Relaxed point defects in NaK7Sn8O12 (R32)

Each is one defect in a periodic cell, named by the atoms that it adds and removes. Nearby atoms may have rearranged, and its site needn't be the most stable one. Unless it was free, the lattice is the bulk crystal's, which may come from another functional.

K in place of one Sn atom (K15Na2O24Sn15, charge -1), loosely relaxed in r2SCAN:
56
Lattice="5.9634 -3.443 9.467 -5.9634 -3.443 9.467 0 -6.886 -9.467" pbc="T T T"
K 0.005 -6.911 -6.35
K 2.807 -8.566 -4.723
K -2.844 -8.48 -4.725
K 0.02 -3.636 -4.714
K 0.002 -6.894 -2.832
Sn 2.994 -8.621 -1.052
Sn -3.005 -8.632 -1.038
Sn -0.047 -3.402 -1.03
K -0.002 -10.317 0.009
O 2.671 -10.315 0.031
O 4.722 -8.2 0.009
O -1.394 -7.969 0.044
O 1.667 -7.508 0.04
K -2.985 -5.191 0.01
O -3.48 -10.3 0.097
O -0.26 -5.087 0.129
O -1.189 -2.093 0.105
Sn 0.013 -6.887 1.079
K 2.87 -8.601 2.446
K -2.913 -8.516 2.451
K 0.03 -3.543 2.473
Sn -0.07 -10.315 3.702
Sn -2.957 -5.161 3.713
Sn 2.993 -5.225 3.698
O 1.561 -9.763 4.739
O -4.155 -9.553 4.692
O 4.387 -9.18 4.695
O -1.215 -4.824 4.727
O -0.23 -1.961 4.731
O -0.398 -12.035 4.813
O -1.183 -8.964 4.755
Na 0.019 -6.889 4.761
O 2.427 -6.87 4.769
O -3.301 -6.793 4.843
O 4.669 -4.644 4.768
O 1.714 -4.096 4.757
O -4.257 -3.945 4.765
Sn -2.897 -8.551 5.839
Sn 2.874 -8.597 5.817
Sn 0.03 -3.581 5.823
K -0.001 -10.294 7.09
K -2.951 -5.181 7.095
K 2.958 -5.176 7.085
Sn 0.003 -6.889 8.422
O -4.309 -6.25 9.372
O 1.632 -10.934 9.455
K -2.987 -8.578 9.461
O -0.243 -8.629 9.519
O 1.666 -6.238 9.47
O -1.377 -5.789 9.508
Sn 0.005 -10.392 10.54
Sn -3.042 -5.172 10.543
Sn 3.011 -5.127 10.559
K 0.005 -6.886 11.874
Sn 0.013 -6.896 15.278
Na 0.025 -6.872 18.588

Na in place of one O atom (K14Na3O23Sn16, charge +1), loosely relaxed in r2SCAN:
56
Lattice="5.9634 -3.443 9.467 -5.9634 -3.443 9.467 0 -6.886 -9.467" pbc="T T T"
Sn 0.013 -6.879 -5.718
O -0.196 -8.586 -4.616
K -0.035 -6.893 -2.318
Sn 2.923 -8.616 -1.001
Sn -0.055 -3.462 -1.048
Sn -2.911 -8.885 -0.938
K -3.017 -5.391 -0.071
O 4.574 -7.956 0.023
O -1.379 -7.894 0.017
O 1.595 -7.452 0.016
O -1.128 -1.983 -0.022
O -4.394 -7.879 0.064
O 2.793 -10.244 0.309
O -0.207 -5.015 0.271
Na 4.981 -10.002 0.882
Sn 0 -6.867 1.162
K 0.112 -3.337 2.426
K -2.937 -8.607 2.458
K 2.822 -8.461 2.483
Sn -2.855 -5.232 3.56
Sn 0.03 -10.334 3.658
Sn 2.964 -5.207 3.665
O -1.198 -4.624 4.621
O -4.263 -4.162 4.602
K -2.917 -12.015 4.714
O 1.652 -9.704 4.704
O -4.321 -9.619 4.739
O 4.587 -9.185 4.719
K -5.834 -6.911 4.728
O -3.074 -6.912 4.719
Na -0.021 -6.942 4.733
O 1.72 -3.988 4.706
K -2.947 -1.738 4.734
O -1.262 -9.217 4.779
O 2.501 -6.862 4.804
Sn -2.898 -8.615 5.836
Sn 2.951 -8.595 5.822
Sn 0.077 -3.508 5.795
K -2.727 -5.274 6.898
K 3.065 -5.107 7.014
K 0.078 -10.454 7.103
Sn 0.069 -6.936 8.278
Na -5.239 -4.038 8.604
O -4.263 -6.001 9.066
O 1.779 -6.217 9.159
O 0.006 -8.681 9.371
K -2.911 -8.515 9.475
O -1.247 -5.903 9.483
K 0.099 -3.466 9.484
Sn -2.898 -5.031 10.357
Sn 0.056 -10.376 10.524
Sn 3.017 -5.296 10.482
K -0.002 -6.934 11.776
O -1.324 -8.028 14.155
O -0.165 -5.201 14.18
Sn 0.099 -6.959 15.152

Na in place of one O atom (K14Na3O23Sn16, charge +3), loosely relaxed in r2SCAN:
56
Lattice="5.9634 -3.443 9.467 -5.9634 -3.443 9.467 0 -6.886 -9.467" pbc="T T T"
Sn -0.014 -6.885 -5.683
K 2.961 -8.618 -4.658
O -1.28 -5.671 -4.619
O -0.102 -8.493 -4.414
K 0.418 -6.639 -2.344
Sn -2.621 -7.943 -1.441
Sn 3.107 -8.766 -0.974
Na -5.068 -9.772 -0.858
Sn 0.012 -3.184 -0.935
O -1.212 -7.377 -0.17
O -4.15 -7.843 -0.14
K 0.125 -10.228 -0.009
O 1.816 -7.614 0.154
O 0.519 -4.827 0.186
O -1.572 -2.636 0.229
Sn 0.268 -6.665 1.118
K -2.77 -8.47 2.352
K 3.008 -8.629 2.471
K -0.049 -3.4 2.543
Sn 0.076 -10.41 3.572
Sn -2.894 -5.172 3.595
Sn 2.881 -5.297 3.795
O -4.248 -9.544 4.529
O 1.728 -9.927 4.687
O -1.168 -9.24 4.694
K -5.761 -6.881 4.712
O -2.849 -6.892 4.677
Na -0.108 -6.949 4.733
O -1.402 -4.353 4.726
O -4.426 -4.335 4.66
O 1.586 -4.071 4.744
K -2.923 -1.926 4.682
O 4.524 -4.656 4.826
O 2.412 -6.985 4.909
Sn -2.82 -8.633 5.709
Sn 2.94 -8.752 5.807
Sn 0.023 -3.468 5.902
K -0.032 -10.418 6.937
K -2.943 -5.253 6.911
K 2.917 -5.224 7.161
Sn -0.115 -6.993 8.285
O -0.062 -8.816 9.261
O -1.795 -6.165 9.325
O -1.013 -11.862 9.397
K -2.798 -8.756 9.41
O 1.306 -6.112 9.429
K 2.984 -8.458 9.538
O -4.726 -5.09 9.459
O 2.881 -3.534 9.684
Na 5.156 -3.856 10.22
Sn 0.188 -10.52 10.401
Sn -3.059 -5.295 10.583
Sn 2.712 -5.322 10.663
K -0.1 -7.133 11.815
O -0.272 -5.296 13.996
Sn -0.009 -6.953 15.167

Na in place of one O atom (K14Na3O23Sn16, charge -1), loosely relaxed in r2SCAN:
56
Lattice="5.9634 -3.443 9.467 -5.9634 -3.443 9.467 0 -6.886 -9.467" pbc="T T T"
Sn 0.077 -6.874 -5.96
O -0.02 -8.586 -4.702
K 0.136 -6.922 -2.476
Sn 0.067 -3.412 -1.14
Sn 3.077 -8.772 -1.01
Sn -3.073 -8.441 -1.005
K -0.172 -10.251 -0.074
O -1.377 -7.699 -0.053
K -2.516 -5.146 -0.091
O 0.172 -5.102 0.039
O -3.238 -10.122 0.147
Na 0.08 -0.385 0.096
O 4.707 -8.847 0.234
O 1.751 -7.683 0.154
Sn 0.14 -6.87 1.103
K 2.902 -8.806 2.417
K -2.891 -8.486 2.42
K -0.022 -3.364 2.413
Sn 2.869 -5.177 3.642
Sn -3.08 -5.128 3.631
Sn -0.061 -10.242 3.727
O -4.274 -9.596 4.632
O 4.574 -9.335 4.635
O 2.58 -6.979 4.604
O -1.441 -4.39 4.586
O -1.231 -8.89 4.727
K 5.911 -6.899 4.706
Na 0.008 -6.664 4.738
O 4.486 -4.499 4.746
K -2.811 -1.71 4.665
O -0.458 -11.963 4.803
O 1.619 -9.822 4.801
O 1.501 -4.246 4.835
K 2.785 -1.789 4.794
O -3.294 -6.721 4.892
Sn 2.989 -8.646 5.741
Sn -2.957 -8.52 5.804
Sn -0.08 -3.474 5.88
K 2.911 -5.294 6.99
K -0.049 -10.359 7.097
K -3.048 -4.958 7.077
Sn -0.144 -6.601 8.038
O 2.436 -3.705 9.122
O 4.475 -5.976 9.334
O -4.534 -5.814 9.399
O 1.552 -10.716 9.503
K -2.943 -8.501 9.472
O 1.474 -6.534 9.489
O -1.515 -5.834 9.454
Na 0.782 -8.624 9.822
Sn 2.85 -5.253 10.38
Sn -3.035 -5.049 10.557
Sn -0.085 -11.042 10.884
K -0.194 -6.652 11.91
O 1.521 -7.391 14.087
Sn -0.077 -6.854 15.26

Na in place of one O atom (K14Na3O23Sn16, charge +2, atomic moments summing to 0.5 μB), loosely relaxed in r2SCAN:
56
Lattice="5.9634 -3.443 9.467 -5.9634 -3.443 9.467 0 -6.886 -9.467" pbc="T T T"
Sn 0.01 -6.88 -5.706
O -0.212 -8.58 -4.596
K 0.029 -6.858 -2.332
Sn 2.935 -8.622 -1.002
Sn -0.048 -3.458 -1.049
Sn -2.888 -8.826 -0.944
O -4.402 -7.931 0.021
O -1.394 -7.874 0.001
O 4.574 -7.949 0.037
O 1.584 -7.475 0.011
K -3.011 -5.344 -0.045
O -1.128 -1.995 -0.025
O 2.805 -10.251 0.296
O -0.184 -5.013 0.258
Na 4.971 -10.003 0.911
Sn 0.017 -6.853 1.161
K 0.061 -3.343 2.436
K -2.935 -8.581 2.501
K 2.821 -8.469 2.489
Sn -2.858 -5.224 3.568
Sn 0.031 -10.325 3.654
Sn 2.949 -5.195 3.66
O -1.204 -4.62 4.63
O -4.259 -4.161 4.629
O 1.649 -9.718 4.72
O -4.317 -9.62 4.74
O 4.588 -9.185 4.728
K -5.84 -6.908 4.725
O -3.075 -6.912 4.712
Na -0.022 -6.942 4.738
O 1.712 -3.965 4.693
K -2.952 -1.743 4.697
K -2.916 -12.002 4.75
O -1.264 -9.217 4.778
O 2.505 -6.857 4.795
Sn -2.898 -8.609 5.834
Sn 2.949 -8.592 5.816
Sn 0.074 -3.505 5.801
K -2.739 -5.299 6.866
K 3.06 -5.1 7.008
K 0.025 -10.444 7.076
Sn 0.076 -6.95 8.276
Na -5.301 -4.026 8.597
O -4.253 -5.972 9.115
O 1.763 -6.208 9.163
O 0.03 -8.693 9.365
K -2.898 -8.58 9.453
O -1.265 -5.927 9.515
K 0.141 -3.469 9.486
Sn -2.887 -5.1 10.372
Sn 0.064 -10.381 10.52
Sn 3.018 -5.295 10.477
K 0.071 -6.962 11.779
O -1.328 -8.024 14.128
O -0.173 -5.204 14.152
Sn 0.079 -6.956 15.14

Na in place of one Sn atom (K14Na3O24Sn15, charge -1), loosely relaxed in r2SCAN:
56
Lattice="5.9634 -3.443 9.467 -5.9634 -3.443 9.467 0 -6.886 -9.467" pbc="T T T"
Na 0.017 -6.899 -5.649
K 2.837 -8.572 -4.757
K -2.86 -8.499 -4.762
K 0.026 -3.609 -4.751
K 0.002 -6.899 -2.618
Sn -3.007 -8.634 -1.07
Sn 3.001 -8.627 -1.085
Sn -0.027 -3.412 -1.064
O -3.465 -10.314 0.041
O 4.715 -8.182 -0.023
O -1.388 -7.971 0.006
O 1.647 -7.527 -0.01
K -2.987 -5.189 -0.018
O -1.215 -2.135 0.041
O -0.252 -5.119 0.06
Sn 0.013 -6.894 1.059
K -2.969 -8.564 2.425
K 2.937 -8.629 2.408
K 0.024 -3.474 2.431
Sn -0.052 -10.31 3.672
Sn -2.952 -5.164 3.679
Sn 2.988 -5.221 3.671
O 1.574 -9.757 4.718
O -4.164 -9.577 4.699
O 4.413 -9.174 4.663
O -1.186 -8.981 4.728
Na 0.017 -6.887 4.728
O 2.433 -6.87 4.74
O -1.218 -4.808 4.696
O 4.656 -4.627 4.746
O 1.704 -4.086 4.719
O -4.265 -3.975 4.745
O -0.237 -1.934 4.719
O -0.366 -12.037 4.776
O -3.287 -6.815 4.786
Sn -2.895 -8.555 5.814
Sn 2.896 -8.595 5.786
Sn 0.029 -3.568 5.791
K 0.01 -10.302 7.064
K -2.958 -5.185 7.069
K 2.963 -5.175 7.06
Sn 0.004 -6.891 8.392
O 1.631 -10.944 9.43
K -2.985 -8.589 9.444
O -4.319 -6.261 9.392
O 1.657 -6.235 9.445
O -0.236 -8.633 9.48
O -1.383 -5.797 9.465
K 0.008 -3.439 9.453
O 2.692 -3.44 9.459
Sn 0.006 -10.393 10.513
Sn -3.031 -5.166 10.519
Sn 3.018 -5.137 10.528
K 0.007 -6.889 11.844
Sn 0.014 -6.896 15.26
Na 0.017 -6.882 18.66

Sn in place of one O atom (K14Na2O23Sn17, charge +2), loosely relaxed in r2SCAN:
56
Lattice="5.9634 -3.443 9.467 -5.9634 -3.443 9.467 0 -6.886 -9.467" pbc="T T T"
Sn 0.172 -6.986 -5.756
O -0.237 -8.618 -4.657
K -0.016 -6.807 -2.328
Sn 2.795 -8.517 -1.207
Sn -3.067 -8.61 -0.987
Sn 0.183 -3.31 -0.947
K -2.877 -5.032 -0.065
K 0.031 -10.311 -0.016
O -1.512 -7.828 0.047
K 2.972 -5.302 0
O 1.486 -7.629 0.061
O -0.062 -5.064 0.08
O 1.507 -2.404 0.511
Sn -4.542 -10.642 0.986
Sn -0.032 -6.836 1.142
K 2.971 -8.599 2.228
K -0.035 -3.537 2.496
K -2.755 -8.358 2.57
Sn 0.048 -10.339 3.612
Sn 3.019 -5.224 3.629
Sn -2.856 -5.185 3.754
O 4.611 -9.265 4.273
O 1.66 -9.739 4.702
O -1.261 -9.183 4.709
K -5.832 -6.947 4.684
O 2.552 -6.924 4.732
O 4.661 -4.644 4.719
O 1.719 -4.024 4.657
K -2.959 -1.745 4.674
K -2.882 -12.011 4.782
O -4.358 -9.562 4.817
Na 0.082 -6.957 4.78
O -3.113 -6.882 4.838
O -1.188 -4.663 4.799
O -4.25 -4.139 4.84
Sn 3.104 -8.668 5.618
Sn 0.142 -3.502 5.833
Sn -2.856 -8.606 5.872
K -0.019 -10.292 6.947
K 2.928 -5.265 6.999
K -2.917 -5.139 7.069
Sn 0.014 -6.932 8.417
Na 5.065 -3.344 8.794
O 1.595 -10.664 9.042
O -1.434 -11.329 9.183
O 4.53 -5.783 9.211
O -1.469 -5.74 9.223
O 2.826 -3.419 9.278
O 1.537 -6.136 9.536
O -0.304 -8.525 9.662
Sn 0.014 -10.429 10.346
Sn 3.031 -5.096 10.449
Sn -2.512 -5.732 10.952
K 0.332 -7.1 11.923
O -0.141 -5.207 14.126
Sn 0.016 -6.924 15.241

Sn in place of one O atom (K14Na2O23Sn17, charge -2), loosely relaxed in r2SCAN:
56
Lattice="5.9634 -3.443 9.467 -5.9634 -3.443 9.467 0 -6.886 -9.467" pbc="T T T"
Sn -0.049 -6.698 -5.88
K -2.868 -8.562 -4.703
O -0.05 -8.484 -4.729
K -0.086 -6.813 -2.491
Sn 2.835 -8.588 -1.163
Sn -2.931 -8.549 -1.078
Sn 0.337 -3.287 -0.871
O -0.18 -5.24 -0.401
K -2.829 -5.028 -0.076
O -1.428 -2.52 0.002
O -1.392 -7.839 0.159
O 1.596 -7.729 0.194
Sn -4.159 -10.444 0.608
O 1.681 -3.54 0.65
Sn 0.032 -6.685 1.02
K 2.986 -8.575 2.408
K -2.706 -8.271 2.519
K -0.09 -3.24 2.5
Sn 0.031 -10.328 3.605
Sn 2.966 -5.201 3.62
Sn -2.909 -5.075 3.749
K -3.04 -11.869 4.568
O 1.667 -9.77 4.671
O -4.39 -9.383 4.682
O -1.26 -9.14 4.701
O 2.313 -6.856 4.74
O -1.27 -4.399 4.748
O 1.711 -3.968 4.676
O 4.557 -9.063 4.825
K -5.787 -6.883 4.816
Na -0.078 -6.809 4.764
O 4.614 -4.691 4.775
O -4.34 -4.092 4.838
O -2.93 -6.766 4.883
Sn -2.894 -8.577 5.832
Sn 2.85 -8.536 5.82
Sn 0.148 -3.337 5.812
K -0.015 -10.381 6.948
K 2.916 -5.276 7.034
K -2.886 -5.019 7.087
Sn 0.068 -7.131 8.394
O 1.665 -10.56 8.942
Na 5.133 -3.513 9.009
O -1.48 -6.018 9.055
O -1.362 -11.45 9.201
O 2.843 -3.529 9.237
K -2.794 -8.924 9.466
O 1.5 -6.168 9.541
K -0.096 -3.512 9.478
O -0.201 -8.647 9.747
Sn 0.191 -10.612 10.354
Sn 2.975 -5.152 10.509
Sn -2.717 -5.787 10.738
K 0.149 -7.087 11.917
O -0.266 -5.172 14.146
Sn -0.086 -6.884 15.281

Sn in place of one O atom (K14Na2O23Sn17, charge +3, atomic moments summing to 0.6 μB), loosely relaxed in r2SCAN:
56
Lattice="5.9634 -3.443 9.467 -5.9634 -3.443 9.467 0 -6.886 -9.467" pbc="T T T"
Sn 0.116 -6.992 -5.667
O -0.314 -8.588 -4.542
K -0.046 -6.764 -2.284
Sn 2.759 -8.513 -1.201
Sn -2.993 -8.695 -0.974
Sn 0.196 -3.332 -0.927
K -2.912 -5.106 -0.061
K 3.031 -5.33 -0.047
O -1.489 -7.842 0.056
O 1.509 -7.595 0.101
O -0.114 -5.061 0.107
O 1.507 -2.433 0.598
Sn -4.706 -10.69 1.029
Sn -0.03 -6.838 1.171
K 2.991 -8.604 2.208
K -0.113 -3.532 2.524
K -2.794 -8.363 2.581
Sn 0.048 -10.29 3.583
Sn 3.022 -5.06 3.609
Sn -2.842 -5.185 3.769
O 4.594 -9.218 4.319
O 2.562 -6.836 4.526
O 1.647 -9.671 4.69
O -1.282 -9.202 4.71
K -5.82 -6.915 4.675
Na 0.045 -6.938 4.727
O 1.726 -3.917 4.663
O -4.352 -9.561 4.797
O -3.1 -6.883 4.848
O -1.167 -4.674 4.813
K -2.843 -11.934 4.852
O -4.229 -4.141 4.86
Sn 3.061 -8.538 5.565
Sn -2.858 -8.605 5.878
Sn 0.131 -3.496 5.869
K 0.013 -10.301 6.926
K 2.922 -5.259 6.988
K -2.871 -5.191 7.086
Sn 0.035 -6.989 8.411
Na 5.021 -3.35 8.687
O 1.609 -10.796 9.003
O -1.425 -11.372 9.155
O 4.612 -5.681 9.219
O -1.499 -5.928 9.346
O 2.8 -3.429 9.257
O 1.579 -6.167 9.477
K 0.045 -3.483 9.461
O -0.205 -8.599 9.645
Sn 0.041 -10.51 10.315
Sn 3.039 -5.098 10.427
Sn -2.549 -5.787 11.026
K 0.394 -7.097 11.886
O -0.101 -5.197 14.041
O -1.277 -8.047 14.144
K 2.954 -5.148 14.146
Sn 0.04 -6.882 15.206

Sn in place of one O atom (K14Na2O23Sn17, charge +1, atomic moments summing to 0.6 μB), loosely relaxed in r2SCAN:
56
Lattice="5.9634 -3.443 9.467 -5.9634 -3.443 9.467 0 -6.886 -9.467" pbc="T T T"
Sn 0.011 -6.859 -5.771
O -0.193 -8.569 -4.653
K -0.062 -6.79 -2.37
Sn 2.785 -8.538 -1.171
Sn -3.002 -8.579 -1.093
Sn 0.146 -3.353 -1.021
K 0.004 -10.295 -0.016
O -1.475 -7.801 0.041
K 2.975 -5.321 -0.005
K -2.87 -5.116 -0.024
O 1.526 -7.645 0.14
O -0.029 -5.06 0.094
Sn -0.029 -6.834 1.159
K 2.984 -8.621 2.343
K 0.026 -3.394 2.432
K -2.829 -8.383 2.522
Sn 0.012 -10.358 3.602
Sn 2.993 -5.24 3.644
Sn -2.859 -5.156 3.739
O 1.727 -3.958 4.607
K -2.957 -11.94 4.718
O 1.627 -9.73 4.657
O -4.381 -9.515 4.75
O -1.305 -9.222 4.7
O 4.565 -9.18 4.672
K -5.816 -6.934 4.717
O 4.649 -4.673 4.734
O -1.182 -4.608 4.745
K -2.946 -1.714 4.714
O -3.047 -6.863 4.824
Na -0.013 -6.92 4.762
O 2.423 -6.875 4.792
O -4.259 -4.138 4.853
Sn -2.893 -8.613 5.847
Sn 2.916 -8.606 5.764
Sn 0.151 -3.458 5.799
K -0.016 -10.335 6.972
K 2.927 -5.237 7.022
K -2.866 -5.155 7.077
Sn 0.062 -6.993 8.39
Na 5.065 -3.37 8.894
O 1.595 -10.747 9.118
O -1.427 -11.374 9.196
O -1.345 -5.75 9.216
O 4.607 -5.749 9.3
O 2.808 -3.449 9.306
O 1.613 -6.223 9.495
O -0.286 -8.57 9.655
O -4.294 -5.94 9.68
Sn -4.342 -3.811 10.202
Sn 0.008 -10.469 10.378
Sn 3.023 -5.133 10.471
Sn -2.48 -5.774 10.892
K 0.322 -7.126 11.92
O -0.186 -5.22 14.129
Sn -0.008 -6.928 15.252

Sn in place of one O atom (K14Na2O23Sn17, charge -1, atomic moments summing to 0.6 μB), loosely relaxed in r2SCAN:
56
Lattice="5.9634 -3.443 9.467 -5.9634 -3.443 9.467 0 -6.886 -9.467" pbc="T T T"
Sn -0.03 -6.729 -5.838
K -2.882 -8.596 -4.714
O -0.068 -8.5 -4.714
K -0.076 -6.835 -2.467
Sn 2.819 -8.572 -1.155
Sn -2.922 -8.502 -1.11
Sn 0.278 -3.324 -0.914
O -0.188 -5.246 -0.379
K -2.854 -5.022 -0.073
K 3.117 -5.449 0.001
O -1.421 -2.496 -0.018
O -1.413 -7.847 0.167
O 1.577 -7.718 0.201
Sn -4.161 -10.457 0.529
O 1.682 -3.41 0.563
Sn 0.012 -6.702 1.042
K 3.004 -8.585 2.386
K -2.731 -8.315 2.513
K -0.073 -3.272 2.488
Sn 0.038 -10.346 3.605
Sn 2.977 -5.21 3.634
Sn -2.901 -5.093 3.736
K -3.015 -11.914 4.639
O 1.685 -9.779 4.646
O -4.346 -9.425 4.659
O -1.242 -9.149 4.698
O 2.345 -6.873 4.737
Na -0.064 -6.818 4.747
O 1.701 -3.989 4.673
O 4.584 -9.084 4.792
K -5.776 -6.881 4.788
O 4.613 -4.682 4.792
O -1.273 -4.417 4.752
O -4.333 -4.123 4.84
O -2.933 -6.79 4.86
Sn -2.872 -8.588 5.825
Sn 2.87 -8.562 5.796
Sn 0.141 -3.363 5.815
K -0.002 -10.365 6.95
K 2.915 -5.276 7.038
K -2.876 -5.056 7.076
Sn 0.033 -7.066 8.411
O 1.648 -10.572 8.983
Na 5.101 -3.48 9.011
O -1.479 -5.93 9.131
O -1.382 -11.412 9.208
O 2.839 -3.508 9.259
O 1.504 -6.154 9.536
K -0.076 -3.486 9.48
O -0.235 -8.603 9.74
Sn 0.143 -10.545 10.355
Sn 2.979 -5.146 10.508
Sn -2.698 -5.791 10.806
K 0.178 -7.076 11.932
O -0.246 -5.184 14.16
Sn -0.063 -6.897 15.288

Sn in place of one K atom (K13Na2O24Sn17, charge +1), loosely relaxed in r2SCAN:
56
Lattice="5.9634 -3.443 9.467 -5.9634 -3.443 9.467 0 -6.886 -9.467" pbc="T T T"
Sn 0.016 -6.949 -5.826
K -2.925 -8.559 -4.768
O -1.37 -5.869 -4.763
K -0.023 -6.906 -2.403
Sn 2.901 -8.68 -1.177
Sn -2.97 -8.76 -1.134
Sn -0.004 -3.514 -1.105
O -1.309 -2.346 -0.054
O 1.558 -7.647 -0.03
O -0.229 -5.198 0.046
Na 0.068 -0.368 -0.018
O -3.5 -10.29 0.115
K 0.097 -10.35 0.09
O -1.557 -7.924 0.098
O 3.081 -10.208 0.15
Sn -0.029 -6.938 1.085
K -3.01 -8.634 2.383
K 3.009 -8.575 2.356
K -0.01 -3.505 2.366
Sn -3.04 -5.189 3.707
Sn 3.032 -5.165 3.688
Sn -0.064 -10.443 3.865
O 1.662 -9.58 4.431
O -1.3 -8.951 4.512
O 1.576 -4.15 4.639
O -4.311 -9.682 4.668
Na 0.077 -6.911 4.659
K 5.89 -6.913 4.722
O -1.331 -4.666 4.698
K 2.943 -1.809 4.738
O 2.747 -6.846 4.834
O -0.186 -1.772 4.771
O -3.371 -6.835 4.863
O -0.155 -11.753 5.629
Sn 2.939 -8.67 5.751
Sn -2.92 -8.614 5.754
Sn 0.006 -3.547 5.784
K -2.949 -5.236 7.114
K 2.996 -5.18 7.094
Sn -0.033 -10.272 7.271
Sn -0.008 -6.864 8.429
O -1.338 -11.055 8.887
O 1.37 -10.961 8.869
K -2.977 -8.635 9.433
K 2.953 -8.609 9.427
O -4.37 -6.241 9.403
O 1.607 -6.012 9.369
O -1.405 -5.75 9.444
O -0.076 -8.51 9.738
Sn 0.017 -10.43 10.397
Sn -3.043 -5.188 10.542
Sn 3.077 -5.156 10.537
K 0.036 -6.844 11.858
O -1.401 -7.693 14.228
O 1.588 -7.397 14.185
Sn 0.061 -6.973 15.484

Sn in place of one Na atom (K14NaO24Sn17, charge +1), loosely relaxed in r2SCAN:
56
Lattice="5.9634 -3.443 9.467 -5.9634 -3.443 9.467 0 -6.886 -9.467" pbc="T T T"
Sn -0.105 -6.871 -5.862
K -0.07 -6.833 -2.442
Sn 2.893 -8.542 -1.119
Sn -0.039 -3.408 -1.068
Sn -3.057 -8.61 -1.048
O -1.361 -7.795 -0.22
O -2.844 -10.319 0.017
K -0.109 -10.328 0.005
K -2.992 -5.198 -0.019
O -0.08 -5.12 0.044
K 2.963 -5.124 0.027
O 1.65 -7.662 0.199
O -4.289 -7.583 0.216
O -1.27 -2.291 0.215
Sn -0.062 -6.893 1.07
K -2.951 -8.621 2.359
K 2.908 -8.582 2.434
K 0.023 -3.483 2.394
Sn -0.066 -10.336 3.68
Sn -3.047 -5.176 3.722
Sn 2.884 -5.191 3.678
O -4.39 -9.625 4.551
O 1.591 -9.712 4.672
O 4.529 -9.232 4.722
O -1.302 -9.084 4.739
Na -0.092 -6.883 4.731
O 2.488 -6.897 4.745
K 5.944 -6.892 4.744
O -1.325 -4.635 4.682
O 4.52 -4.541 4.749
O -0.262 -1.735 4.658
K 2.897 -1.732 4.687
K 2.924 -12.057 4.765
O -3.256 -6.866 4.828
O 1.587 -4.084 4.78
O -0.303 -12.024 4.851
O -4.396 -4.108 4.865
Sn -3.019 -8.647 5.763
Sn 2.886 -8.612 5.795
Sn -0.056 -3.455 5.781
K 2.914 -5.197 7.035
K 0.026 -10.286 7.074
K -2.968 -5.134 7.108
Sn -0.074 -6.88 8.394
O -1.273 -11.489 9.242
O -4.311 -6.162 9.259
O 1.634 -6.115 9.283
O -0.101 -8.647 9.429
O 3.255 -3.45 9.44
Sn 5.448 -3.453 9.456
O -1.368 -5.965 9.667
Sn -0.034 -10.369 10.524
Sn -3.049 -5.158 10.521
Sn 2.904 -5.22 10.572
K -0.074 -6.931 11.897
Sn -0.098 -6.906 15.327
